Relaxed crystal structures

TaNbHg (P4/nmm), relaxed in r2SCAN:
{"group": "P4/nmm", "origin": 2, "cell": {"a": 3.386, "c": 10.015}, "sites": [["Ta", "2c", 0.25, 0.25, 0.0804], ["Nb", "2c", 0.25, 0.25, 0.7707], ["Hg", "2c", 0.25, 0.25, 0.4085]]}

Ta3NbHg (P4/nmm), no spin, relaxed in r2SCAN:
{"group": "P4/nmm", "origin": 2, "cell": {"a": 3.348, "c": 16.657}, "sites": [["Ta", "2c", 0.25, 0.25, 0.0479], ["Ta", "2c", 0.25, 0.25, 0.8521], ["Ta", "2c", 0.25, 0.25, 0.2452], ["Nb", "2c", 0.25, 0.25, 0.6667], ["Hg", "2c", 0.25, 0.25, 0.4432]]}

Ta3NbSn (P4/nmm), relaxed in r2SCAN:
{"group": "P4/nmm", "origin": 2, "cell": {"a": 3.457, "c": 15.793}, "sites": [["Ta", "2c", 0.25, 0.25, 0.0486], ["Ta", "2c", 0.25, 0.25, 0.852], ["Ta", "2c", 0.25, 0.25, 0.2468], ["Nb", "2c", 0.25, 0.25, 0.6576], ["Sn", "2c", 0.25, 0.25, 0.4406]]}

TaNbSi2Sb2 (P4mm), relaxed in r2SCAN:
{"group": "P4mm", "cell": {"a": 3.656, "c": 8.186}, "sites": [["Si", "2c", 0.5, 0, 0], ["Ta", "1a", 0, 0, 0.2377], ["Nb", "1b", 0.5, 0.5, 0.7601], ["Sb", "1b", 0.5, 0.5, 0.3824], ["Sb", "1a", 0, 0, 0.616]]}

Ta9Nb2Pb (P4/nmm), no spin, relaxed in r2SCAN:
{"group": "P4/nmm", "origin": 2, "cell": {"a": 3.32, "c": 41.585}, "sites": [["Ta", "2c", 0.25, 0.25, 0.0197], ["Ta", "2c", 0.25, 0.25, 0.9407], ["Ta", "2c", 0.25, 0.25, 0.099], ["Ta", "2c", 0.25, 0.25, 0.8616], ["Ta", "2c", 0.25, 0.25, 0.1779], ["Ta", "2c", 0.25, 0.25, 0.7822], ["Ta", "2c", 0.25, 0.25, 0.2573], ["Ta", "2c", 0.25, 0.25, 0.7036], ["Ta", "2c", 0.25, 0.25, 0.3371], ["Nb", "2c", 0.25, 0.25, 0.624], ["Nb", "2c", 0.25, 0.25, 0.412], ["Pb", "2c", 0.25, 0.25, 0.5386]]}

Ta9Nb2Tl (P4/nmm), no spin, relaxed in r2SCAN:
{"group": "P4/nmm", "origin": 2, "cell": {"a": 3.315, "c": 41.044}, "sites": [["Ta", "2c", 0.25, 0.25, 0.02], ["Ta", "2c", 0.25, 0.25, 0.9398], ["Ta", "2c", 0.25, 0.25, 0.1005], ["Ta", "2c", 0.25, 0.25, 0.8595], ["Ta", "2c", 0.25, 0.25, 0.1806], ["Ta", "2c", 0.25, 0.25, 0.779], ["Ta", "2c", 0.25, 0.25, 0.2611], ["Ta", "2c", 0.25, 0.25, 0.6992], ["Ta", "2c", 0.25, 0.25, 0.3424], ["Nb", "2c", 0.25, 0.25, 0.6184], ["Nb", "2c", 0.25, 0.25, 0.4182], ["Tl", "2c", 0.25, 0.25, 0.5331]]}

Ta13Nb2Tl (P4/nmm), relaxed in r2SCAN:
{"group": "P4/nmm", "origin": 2, "cell": {"a": 3.314, "c": 54.197}, "sites": [["Ta", "2c", 0.25, 0.25, 0.0152], ["Ta", "2c", 0.25, 0.25, 0.9544], ["Ta", "2c", 0.25, 0.25, 0.0759], ["Ta", "2c", 0.25, 0.25, 0.8937], ["Ta", "2c", 0.25, 0.25, 0.1367], ["Ta", "2c", 0.25, 0.25, 0.833], ["Ta", "2c", 0.25, 0.25, 0.1975], ["Ta", "2c", 0.25, 0.25, 0.7722], ["Ta", "2c", 0.25, 0.25, 0.2581], ["Ta", "2c", 0.25, 0.25, 0.7113], ["Ta", "2c", 0.25, 0.25, 0.3191], ["Ta", "2c", 0.25, 0.25, 0.6509], ["Ta", "2c", 0.25, 0.25, 0.3806], ["Nb", "2c", 0.25, 0.25, 0.5897], ["Nb", "2c", 0.25, 0.25, 0.438], ["Tl", "2c", 0.25, 0.25, 0.5252]]}

Ta19Nb4Pb2 (P4/mmm), relaxed in r2SCAN:
{"group": "P4/mmm", "cell": {"a": 3.325, "c": 42.904}, "sites": [["Ta", "1a", 0, 0, 0], ["Ta", "2h", 0.5, 0.5, 0.0383], ["Ta", "2g", 0, 0, 0.0765], ["Ta", "2h", 0.5, 0.5, 0.1148], ["Ta", "2g", 0, 0, 0.153], ["Ta", "2h", 0.5, 0.5, 0.1911], ["Ta", "2g", 0, 0, 0.2296], ["Ta", "2h", 0.5, 0.5, 0.2678], ["Ta", "2g", 0, 0, 0.3057], ["Ta", "2h", 0.5, 0.5, 0.3453], ["Nb", "2g", 0, 0, 0.3825], ["Nb", "2h", 0.5, 0.5, 0.4177], ["Pb", "2g", 0, 0, 0.4637]]}

Ta19Nb4Bi2 (P4/mmm), relaxed in r2SCAN:
{"group": "P4/mmm", "cell": {"a": 3.342, "c": 43.307}, "sites": [["Ta", "1a", 0, 0, 0], ["Ta", "2h", 0.5, 0.5, 0.0377], ["Ta", "2g", 0, 0, 0.0752], ["Ta", "2h", 0.5, 0.5, 0.1129], ["Ta", "2g", 0, 0, 0.1506], ["Ta", "2h", 0.5, 0.5, 0.1882], ["Ta", "2g", 0, 0, 0.226], ["Ta", "2h", 0.5, 0.5, 0.2638], ["Ta", "2g", 0, 0, 0.301], ["Ta", "2h", 0.5, 0.5, 0.3396], ["Nb", "2g", 0, 0, 0.3767], ["Nb", "2h", 0.5, 0.5, 0.4109], ["Bi", "2g", 0, 0, 0.4554]]}

Ta19Nb4PbBi (P4mm), no spin, relaxed in r2SCAN:
{"group": "P4mm", "cell": {"a": 3.331, "c": 43.067}, "sites": [["Ta", "1a", 0, 0, 0], ["Ta", "1b", 0.5, 0.5, 0.038], ["Ta", "1a", 0, 0, 0.076], ["Ta", "1b", 0.5, 0.5, 0.114], ["Ta", "1a", 0, 0, 0.152], ["Ta", "1b", 0.5, 0.5, 0.1899], ["Ta", "1a", 0, 0, 0.2282], ["Ta", "1b", 0.5, 0.5, 0.2663], ["Ta", "1a", 0, 0, 0.3038], ["Ta", "1b", 0.5, 0.5, 0.3429], ["Nb", "1a", 0, 0, 0.3804], ["Nb", "1b", 0.5, 0.5, 0.4152], ["Pb", "1a", 0, 0, 0.4614], ["Bi", "1a", 0, 0, 0.5402], ["Nb", "1b", 0.5, 0.5, 0.585], ["Nb", "1a", 0, 0, 0.6198], ["Ta", "1b", 0.5, 0.5, 0.6571], ["Ta", "1a", 0, 0, 0.6962], ["Ta", "1b", 0.5, 0.5, 0.7337], ["Ta", "1a", 0, 0, 0.7718], ["Ta", "1b", 0.5, 0.5, 0.81], ["Ta", "1a", 0, 0, 0.848], ["Ta", "1b", 0.5, 0.5, 0.886], ["Ta", "1a", 0, 0, 0.924], ["Ta", "1b", 0.5, 0.5, 0.962]]}

Ta19Nb4TlBi (P4mm), relaxed in r2SCAN:
{"group": "P4mm", "cell": {"a": 3.326, "c": 42.964}, "sites": [["Ta", "1a", 0, 0, 0], ["Ta", "1b", 0.5, 0.5, 0.0382], ["Ta", "1a", 0, 0, 0.0764], ["Ta", "1b", 0.5, 0.5, 0.1146], ["Ta", "1a", 0, 0, 0.1527], ["Ta", "1b", 0.5, 0.5, 0.1908], ["Ta", "1a", 0, 0, 0.2293], ["Ta", "1b", 0.5, 0.5, 0.2674], ["Ta", "1a", 0, 0, 0.3051], ["Ta", "1b", 0.5, 0.5, 0.3448], ["Nb", "1a", 0, 0, 0.382], ["Nb", "1b", 0.5, 0.5, 0.4169], ["Tl", "1a", 0, 0, 0.4628], ["Bi", "1a", 0, 0, 0.5379], ["Nb", "1b", 0.5, 0.5, 0.5831], ["Nb", "1a", 0, 0, 0.6181], ["Ta", "1b", 0.5, 0.5, 0.6553], ["Ta", "1a", 0, 0, 0.6947], ["Ta", "1b", 0.5, 0.5, 0.7325], ["Ta", "1a", 0, 0, 0.7707], ["Ta", "1b", 0.5, 0.5, 0.8091], ["Ta", "1a", 0, 0, 0.8472], ["Ta", "1b", 0.5, 0.5, 0.8854], ["Ta", "1a", 0, 0, 0.9236], ["Ta", "1b", 0.5, 0.5, 0.9618]]}

Ta19Nb4Pb2 (I4/m), relaxed in r2SCAN:
{"group": "I4/m", "cell": {"a": 7.438, "c": 16.733}, "sites": [["Ta", "2a", 0, 0, 0], ["Nb", "8h", 0.3928, 0.8164, 0], ["Ta", "4e", 0, 0, 0.1987], ["Ta", "16i", 0.3903, 0.8122, 0.2026], ["Pb", "4e", 0, 0, 0.3956], ["Ta", "16i", 0.399, 0.7994, 0.3998]]}
